Relaxed structures: Mg2Ni3As

In Mg2Ni3As, every Mg atom was replaced by Al, Zn or Ag. Each began in the structure of Mg2Ni3As, and the atoms and the lattice relaxed within its symmetry.

Mg2Ni3As (R-3m), relaxed in optB88-vdW (VASP):
{"group": "R-3m", "cell": {"a": 5.044, "c": 11.285}, "sites": [["As", "3a", 0, 0, 0], ["Mg", "6c", 0, 0, 0.3749], ["Ni", "9d", 0, 0.5, 0.5]]}

Mg2Ni3As (R-3m), relaxed in LDA (CP2K):
{"group": "R-3m", "cell": {"a": 4.925, "c": 11.115}, "sites": [["As", "3a", 0, 0, 0], ["Mg", "6c", 0, 0, 0.3755], ["Ni", "9d", 0, 0.5, 0.5]]}

Al2Ni3As (R-3m), unstable to distortion according to a learned potential, relaxed in PBEsol (our DFT code):
{"group": "R-3m", "cell": {"a": 4.916, "c": 10.76}, "sites": [["Al", "6c", 0, 0, 0.3747], ["As", "3a", 0, 0, 0], ["Ni", "9d", 0, 0.5, 0.5]]}

Al2Ni3As (R-3m), unstable to distortion according to a learned potential, relaxed in optB88-vdW (VASP):
{"group": "R-3m", "cell": {"a": 5.012, "c": 10.824}, "sites": [["Al", "6c", 0, 0, 0.3746], ["As", "3a", 0, 0, 0], ["Ni", "9d", 0, 0.5, 0.5]]}

Al2Ni3As (R-3m), unstable to distortion according to a learned potential, relaxed in LDA (CP2K):
{"group": "R-3m", "cell": {"a": 4.854, "c": 10.697}, "sites": [["Al", "6c", 0, 0, 0.375], ["As", "3a", 0, 0, 0], ["Ni", "9d", 0, 0.5, 0.5]]}

Zn2Ni3As (R-3m), unstable to distortion according to a learned potential, relaxed in PBEsol (our DFT code):
{"group": "R-3m", "cell": {"a": 4.927, "c": 10.64}, "sites": [["As", "3a", 0, 0, 0], ["Ni", "9d", 0, 0.5, 0.5], ["Zn", "6c", 0, 0, 0.3786]]}

Zn2Ni3As (R-3m), unstable to distortion according to a learned potential, relaxed in optB88-vdW (VASP):
{"group": "R-3m", "cell": {"a": 5.035, "c": 10.749}, "sites": [["As", "3a", 0, 0, 0], ["Ni", "9d", 0, 0.5, 0.5], ["Zn", "6c", 0, 0, 0.3783]]}

Zn2Ni3As (R-3m), unstable to distortion according to a learned potential, relaxed in LDA (CP2K):
{"group": "R-3m", "cell": {"a": 4.862, "c": 10.601}, "sites": [["As", "3a", 0, 0, 0], ["Ni", "9d", 0, 0.5, 0.5], ["Zn", "6c", 0, 0, 0.3791]]}

Ag2Ni3As (R-3m), relaxed in PBEsol (our DFT code):
{"group": "R-3m", "cell": {"a": 4.986, "c": 11.02}, "sites": [["Ag", "6c", 0, 0, 0.3767], ["As", "3a", 0, 0, 0], ["Ni", "9d", 0, 0.5, 0.5]]}

Ag2Ni3As (R-3m), relaxed in optB88-vdW (VASP):
{"group": "R-3m", "cell": {"a": 5.092, "c": 11.156}, "sites": [["Ag", "6c", 0, 0, 0.3769], ["As", "3a", 0, 0, 0], ["Ni", "9d", 0, 0.5, 0.5]]}

Ag2Ni3As (R-3m), relaxed in LDA (CP2K):
{"group": "R-3m", "cell": {"a": 4.932, "c": 10.973}, "sites": [["Ag", "6c", 0, 0, 0.3767], ["As", "3a", 0, 0, 0], ["Ni", "9d", 0, 0.5, 0.5]]}

Al2Ni3As (R-3m), held on the lattice of Mg2Ni3As, relaxed in r2SCAN (our DFT code):
{"group": "R-3m", "cell": {"a": 4.994, "c": 11.188}, "sites": [["Al", "6c", 0, 0, 0.3757], ["As", "3a", 0, 0, 0], ["Ni", "9d", 0, 0.5, 0.5]]}

Al2Ni3As (R-3m), held on the lattice of Mg2Ni3As, relaxed in PBEsol (our DFT code):
{"group": "R-3m", "cell": {"a": 4.982, "c": 11.163}, "sites": [["Al", "6c", 0, 0, 0.3753], ["As", "3a", 0, 0, 0], ["Ni", "9d", 0, 0.5, 0.5]]}

Al2Ni3As (R-3m), held on the lattice of Mg2Ni3As, relaxed in optB88-vdW (VASP):
{"group": "R-3m", "cell": {"a": 5.044, "c": 11.285}, "sites": [["Al", "6c", 0, 0, 0.3758], ["As", "3a", 0, 0, 0], ["Ni", "9d", 0, 0.5, 0.5]]}

Al2Ni3As (R-3m), held on the lattice of Mg2Ni3As, relaxed in LDA (CP2K):
{"group": "R-3m", "cell": {"a": 4.926, "c": 11.115}, "sites": [["Al", "6c", 0, 0, 0.3758], ["As", "3a", 0, 0, 0], ["Ni", "9d", 0, 0.5, 0.5]]}
